Relaxed structures: R-3m NaYS2(10-14) on P63/mmc BaAgSb(0001)

5 cells of NaYS2(10-14) on 8 of BaAgSb(0001), with [20-2-1] along [01-10]; the film is strained by +5.0% and −2.1% in the plane and −0.7% along its normal. The learned potential PET-MAD placed the film on the substrate, for up to three pairs of terminations. DFT then relaxed up to 6 Å on each side of the interface, with the rest of the substrate held and the rest of the film rigid, and the same atoms of each slab alone.

The interface (40 Ag, 40 Ba, 35 Na, 70 S, 40 Sb and 35 Y atoms), relaxed in r2SCAN+rVV10:
260
Lattice="-7.2661 -4.1951 0 9.6881 -16.7803 0 0 0 56" pbc="T T F"
Ba 9.57 -16.846 7.375
Ba 7.148 -12.65 7.375
Ba 4.726 -8.455 7.375
Ba 2.304 -4.26 7.375
Sb 2.424 -18.176 9.161
Ag 2.486 -15.345 9.202
Sb 0.002 -13.981 9.161
Ag 0.064 -11.15 9.202
Sb -2.42 -9.786 9.161
Ag -2.358 -6.955 9.202
Sb -4.843 -5.591 9.161
Ag -4.78 -2.76 9.202
Ag 7.221 -15.408 9.442
Sb 4.854 -13.976 9.401
Ag 4.799 -11.213 9.442
Sb 2.432 -9.781 9.401
Ag 2.377 -7.018 9.442
Sb 0.01 -5.586 9.401
Ag -0.045 -2.823 9.442
Sb -2.412 -1.391 9.401
Ba 0.022 -16.766 11.622
Ba 4.815 -16.794 11.568
Ba -2.4 -12.571 11.622
Ba 2.393 -12.599 11.568
Ba -4.822 -8.376 11.622
Ba -0.029 -8.404 11.568
Ba -7.244 -4.181 11.622
Ba -2.451 -4.209 11.568
Ag 2.422 -18.179 13.908
Sb 2.422 -15.382 13.908
Sb 7.266 -15.382 13.908
Ag 0 -13.984 13.908
Ag 4.844 -13.984 13.908
Sb 0 -11.187 13.908
Sb 4.844 -11.187 13.908
Ag -2.422 -9.789 13.908
Ag 2.422 -9.789 13.908
Sb -2.422 -6.992 13.908
Sb 2.422 -6.992 13.908
Ag -4.844 -5.594 13.908
Ag 0 -5.594 13.908
Sb -4.844 -2.797 13.908
Sb 0 -2.797 13.908
Ag -2.422 -1.398 13.908
Ba 4.844 -16.78 16.21
Ba 2.422 -12.585 16.21
Ba 7.266 -12.585 16.21
Ba 0 -8.39 16.21
Ba 4.844 -8.39 16.21
Ba -2.422 -4.195 16.21
Ba 2.422 -4.195 16.21
Ba 0 0 16.21
Sb 2.422 -18.179 18.513
Ag 2.422 -15.382 18.513
Ag 7.266 -15.382 18.513
Sb 0 -13.984 18.513
Sb 4.844 -13.984 18.513
Ag 0 -11.187 18.513
Ag 4.844 -11.187 18.513
Sb -2.422 -9.789 18.513
Sb 2.422 -9.789 18.513
Ag -2.422 -6.992 18.513
Ag 2.422 -6.992 18.513
Sb -4.844 -5.594 18.513
Sb 0 -5.594 18.513
Ag -4.844 -2.797 18.513
Ag 0 -2.797 18.513
Sb -2.422 -1.398 18.513
Ba 4.844 -16.78 20.815
Ba 2.422 -12.585 20.815
Ba 7.266 -12.585 20.815
Ba 0 -8.39 20.815
Ba 4.844 -8.39 20.815
Ba -2.422 -4.195 20.815
Ba 2.422 -4.195 20.815
Ba 0 0 20.815
Ag 2.422 -18.179 23.117
Sb 2.422 -15.382 23.117
Sb 7.266 -15.382 23.117
Ag 0 -13.984 23.117
Ag 4.844 -13.984 23.117
Sb 0 -11.187 23.117
Sb 4.844 -11.187 23.117
Ag -2.422 -9.789 23.117
Ag 2.422 -9.789 23.117
Sb -2.422 -6.992 23.117
Sb 2.422 -6.992 23.117
Ag -4.844 -5.594 23.117
Ag 0 -5.594 23.117
Sb -4.844 -2.797 23.117
Sb 0 -2.797 23.117
Ag -2.422 -1.398 23.117
Ba 4.811 -16.8 25.378
Ba 2.389 -12.604 25.378
Ba -0.026 -8.402 25.361
Ba -2.445 -4.212 25.362
Ba 0.035 -16.76 25.514
Ba -2.385 -12.551 25.478
Ba -4.793 -8.361 25.468
Ba -7.219 -4.181 25.478
Sb 0.019 -5.584 27.41
Sb 2.423 -9.767 27.463
Sb -2.403 -1.409 27.469
Ag 7.331 -15.358 27.616
Sb 4.826 -13.993 27.551
Ag 4.896 -11.141 27.616
Ag 2.493 -6.933 27.615
Ag 0.086 -2.766 27.615
Ag -0.054 -11.168 27.738
Ag -2.427 -6.997 27.699
Ag -4.856 -2.857 27.742
Ag 2.315 -15.442 27.868
Sb 2.415 -18.266 28.076
Sb -0.081 -13.945 28.084
Sb -2.445 -9.758 28.064
Sb -4.829 -5.634 28.066
Ba 5.066 -16.702 29.528
Ba 2.602 -12.429 29.532
Ba 0.226 -8.233 29.565
Ba -2.173 -4.081 29.563
Y -3.02 -9.652 31.347
Y -5.006 -6.23 31.349
Y 2.544 -19.738 31.445
Y -1.249 -13.143 31.43
S 1.71 -4.642 31.437
S 3.455 -8.019 31.53
S -0.358 -1.45 31.538
S 7.151 -14.978 31.639
S 5.169 -11.529 31.637
S -2.2 -6.888 31.644
Y 0.511 -16.52 31.702
S -0.343 -10.491 31.713
S -4.4 -3.496 31.722
S 3.191 -17.085 31.878
S 1.37 -13.918 31.872
Na 4.42 -14.248 32.047
Na 6.757 -17.782 32.143
Na 2.551 -10.458 32.153
Na 1.044 -7.024 32.326
Na -0.699 -4.059 32.315
S 2.673 -19.755 34.337
S -1.206 -13.024 34.333
S -3.052 -9.613 34.276
S -4.981 -6.277 34.278
S 0.664 -16.429 34.438
Y -2.374 -6.995 34.444
Na 7.041 -15.01 34.532
Na 5.086 -11.615 34.532
Y -0.481 -10.407 34.486
Y -4.385 -3.655 34.49
S 6.017 -17.785 34.65
Y 3.331 -17.127 34.56
Y 1.395 -13.771 34.557
Na 3.319 -8.188 34.558
Na 1.488 -4.765 34.64
Na -0.567 -1.481 34.552
S 4.064 -14.468 34.653
S 2.17 -11.116 34.65
S 0.28 -7.735 34.653
S -1.688 -4.328 34.653
Na 2.491 -19.852 37.34
Y 6.124 -17.755 37.338
S 3.469 -17.044 37.288
Na 0.554 -16.496 37.34
Y 4.187 -14.399 37.338
S 1.531 -13.688 37.288
Na -1.384 -13.14 37.34
Y 2.249 -11.043 37.338
S -0.406 -10.331 37.288
Na -3.321 -9.784 37.34
Y 0.311 -7.687 37.338
S -2.344 -6.975 37.288
Na -5.259 -6.428 37.34
Y -1.626 -4.331 37.338
S -4.282 -3.619 37.288
S 6.841 -15.107 37.391
S 4.904 -11.751 37.391
S 2.966 -8.395 37.391
S 1.028 -5.039 37.391
S -0.909 -1.683 37.391
S 6.221 -17.692 40.082
Na 3.305 -17.145 40.134
Y 6.938 -15.048 40.132
S 4.283 -14.336 40.082
Na 1.368 -13.789 40.134
Y 5.001 -11.692 40.132
S 2.345 -10.98 40.082
Na -0.57 -10.433 40.134
Y 3.063 -8.336 40.132
S 0.408 -7.624 40.082
Na -2.507 -7.077 40.134
Y 1.125 -4.98 40.132
S -1.53 -4.268 40.082
Na -4.445 -3.721 40.134
Y -0.812 -1.624 40.132
S 2.327 -19.951 40.185
S 0.389 -16.595 40.185
S -1.548 -13.239 40.185
S -3.486 -9.883 40.185
S -5.424 -6.527 40.185
Y 2.424 -19.892 42.926
Na 6.057 -17.794 42.928
Y 0.486 -16.536 42.926
S 7.035 -14.985 42.876
Na 4.12 -14.438 42.928
Y -1.452 -13.18 42.926
S 5.097 -11.629 42.876
Na 2.182 -11.082 42.928
Y -3.389 -9.824 42.926
S 3.159 -8.273 42.876
Na 0.244 -7.726 42.928
Y -5.327 -6.468 42.926
S 1.222 -4.917 42.876
Na -1.693 -4.369 42.928
S -0.716 -1.561 42.876
S 3.141 -17.244 42.979
S 1.203 -13.888 42.979
S -0.734 -10.532 42.979
S -2.672 -7.176 42.979
S -4.61 -3.82 42.979
S 2.508 -19.845 45.671
S 5.881 -17.899 45.714
Y 3.207 -17.206 45.742
S 0.57 -16.489 45.671
Na 6.878 -15.085 45.749
S 3.943 -14.543 45.714
Y 1.269 -13.85 45.742
S -1.367 -13.133 45.671
Na 4.94 -11.729 45.749
S 2.006 -11.187 45.714
Y -0.669 -10.494 45.742
S -3.305 -9.776 45.671
Na 3.003 -8.373 45.749
S 0.068 -7.831 45.714
Y -2.606 -7.137 45.742
S -5.243 -6.42 45.671
Na 1.065 -5.017 45.749
S -1.87 -4.475 45.714
Y -4.544 -3.781 45.742
Na -0.873 -1.661 45.749
Y 6.055 -17.799 48.348
Y 4.118 -14.443 48.348
Y 2.18 -11.087 48.348
Y 0.242 -7.731 48.348
Y -1.695 -4.375 48.348
Na 2.287 -19.978 48.52
S 3.382 -17.106 48.465
Na 0.349 -16.622 48.52
S 1.445 -13.75 48.465
Na -1.588 -13.266 48.52
S -0.493 -10.394 48.465
Na -3.526 -9.91 48.52
S -2.431 -7.038 48.465
Na -5.464 -6.554 48.52
S -4.368 -3.681 48.465
S 6.667 -15.21 48.613
S 4.729 -11.854 48.613
S 2.791 -8.498 48.613
S 0.854 -5.142 48.613
S -1.084 -1.786 48.613

The strained slab of R-3m NaYS2(10-14) alone (35 Na, 70 S and 35 Y atoms), relaxed in r2SCAN+rVV10:
140
Lattice="-7.2661 -4.1951 0 9.6881 -16.7803 0 0 0 30.24" pbc="T T F"
S 7.22 -14.887 6.641
S 5.283 -11.532 6.641
S 3.345 -8.176 6.641
S 1.405 -4.821 6.645
S -0.53 -1.463 6.641
Na 6.282 -17.662 6.738
Na 4.344 -14.308 6.74
Na 2.409 -10.952 6.739
Na 0.467 -7.587 6.738
Na -1.461 -4.245 6.737
S 3.234 -17.19 6.786
S 1.296 -13.833 6.786
S -0.642 -10.478 6.787
S -2.579 -7.121 6.786
S -4.518 -3.765 6.787
Y 2.502 -19.85 6.905
Y 0.565 -16.493 6.904
Y -1.374 -13.137 6.905
Y -3.311 -9.782 6.907
Y -5.249 -6.425 6.907
S 2.674 -19.747 9.541
Y 3.409 -17.087 9.51
S 0.736 -16.391 9.54
Na 7.006 -15.008 9.509
Y 1.471 -13.731 9.51
S -1.202 -13.035 9.541
Na 5.068 -11.652 9.509
Y -0.466 -10.375 9.51
S -3.139 -9.679 9.544
Na 3.131 -8.296 9.514
Y -2.404 -7.019 9.511
S -5.077 -6.322 9.544
Na 1.187 -4.944 9.515
Y -4.341 -3.662 9.51
Na -0.744 -1.584 9.514
S 6.045 -17.799 9.583
S 4.107 -14.445 9.582
S 2.171 -11.089 9.583
S 0.233 -7.732 9.584
S -1.705 -4.376 9.584
Na 2.494 -19.852 12.326
Y 6.127 -17.755 12.325
S 3.471 -17.043 12.275
Na 0.556 -16.496 12.326
Y 4.189 -14.399 12.325
S 1.534 -13.687 12.275
Na -1.381 -13.14 12.326
Y 2.251 -11.043 12.325
S -0.404 -10.331 12.275
Na -3.319 -9.783 12.326
Y 0.314 -7.687 12.325
S -2.341 -6.975 12.275
Na -5.257 -6.427 12.326
Y -1.624 -4.331 12.325
S -4.279 -3.619 12.275
S 6.844 -15.107 12.377
S 4.906 -11.751 12.377
S 2.969 -8.395 12.377
S 1.031 -5.038 12.377
S -0.907 -1.682 12.377
S 6.223 -17.692 15.069
Na 3.308 -17.144 15.121
Y 6.941 -15.047 15.119
S 4.285 -14.335 15.069
Na 1.37 -13.788 15.121
Y 5.003 -11.691 15.119
S 2.348 -10.979 15.069
Na -0.567 -10.432 15.121
Y 3.065 -8.335 15.119
S 0.41 -7.623 15.069
Na -2.505 -7.076 15.121
Y 1.128 -4.979 15.119
S -1.527 -4.267 15.069
Na -4.443 -3.72 15.121
Y -0.81 -1.623 15.119
S 2.329 -19.951 15.171
S 0.392 -16.594 15.171
S -1.546 -13.238 15.171
S -3.483 -9.882 15.171
S -5.421 -6.526 15.171
Y 2.426 -19.891 17.913
Na 6.06 -17.793 17.915
Y 0.489 -16.535 17.913
S 7.037 -14.984 17.863
Na 4.122 -14.437 17.915
Y -1.449 -13.179 17.913
S 5.099 -11.628 17.863
Na 2.184 -11.081 17.915
Y -3.387 -9.823 17.913
S 3.162 -8.272 17.863
Na 0.247 -7.725 17.915
Y -5.324 -6.467 17.913
S 1.224 -4.916 17.863
Na -1.691 -4.369 17.915
S -0.713 -1.56 17.863
S 3.143 -17.243 17.965
S 1.206 -13.887 17.965
S -0.732 -10.531 17.965
S -2.669 -7.175 17.965
S -4.607 -3.819 17.965
S 2.51 -19.844 20.657
S 5.883 -17.898 20.701
Y 3.209 -17.205 20.728
S 0.573 -16.488 20.657
Na 6.88 -15.085 20.736
S 3.946 -14.542 20.701
Y 1.272 -13.849 20.728
S -1.365 -13.132 20.657
Na 4.943 -11.729 20.736
S 2.008 -11.186 20.701
Y -0.666 -10.493 20.728
S -3.303 -9.776 20.657
Na 3.005 -8.373 20.736
S 0.071 -7.83 20.701
Y -2.604 -7.137 20.728
S -5.24 -6.42 20.657
Na 1.067 -5.017 20.736
S -1.867 -4.474 20.701
Y -4.541 -3.781 20.728
Na -0.87 -1.661 20.736
Y 6.058 -17.799 23.334
Y 4.12 -14.443 23.334
Y 2.183 -11.087 23.334
Y 0.245 -7.731 23.334
Y -1.693 -4.375 23.334
Na 2.289 -19.977 23.506
S 3.385 -17.105 23.451
Na 0.352 -16.621 23.506
S 1.447 -13.749 23.451
Na -1.586 -13.265 23.506
S -0.49 -10.393 23.451
Na -3.524 -9.909 23.506
S -2.428 -7.037 23.451
Na -5.461 -6.553 23.506
S -4.366 -3.681 23.451
S 6.669 -15.21 23.599
S 4.731 -11.854 23.599
S 2.794 -8.498 23.599
S 0.856 -5.142 23.599
S -1.081 -1.786 23.599
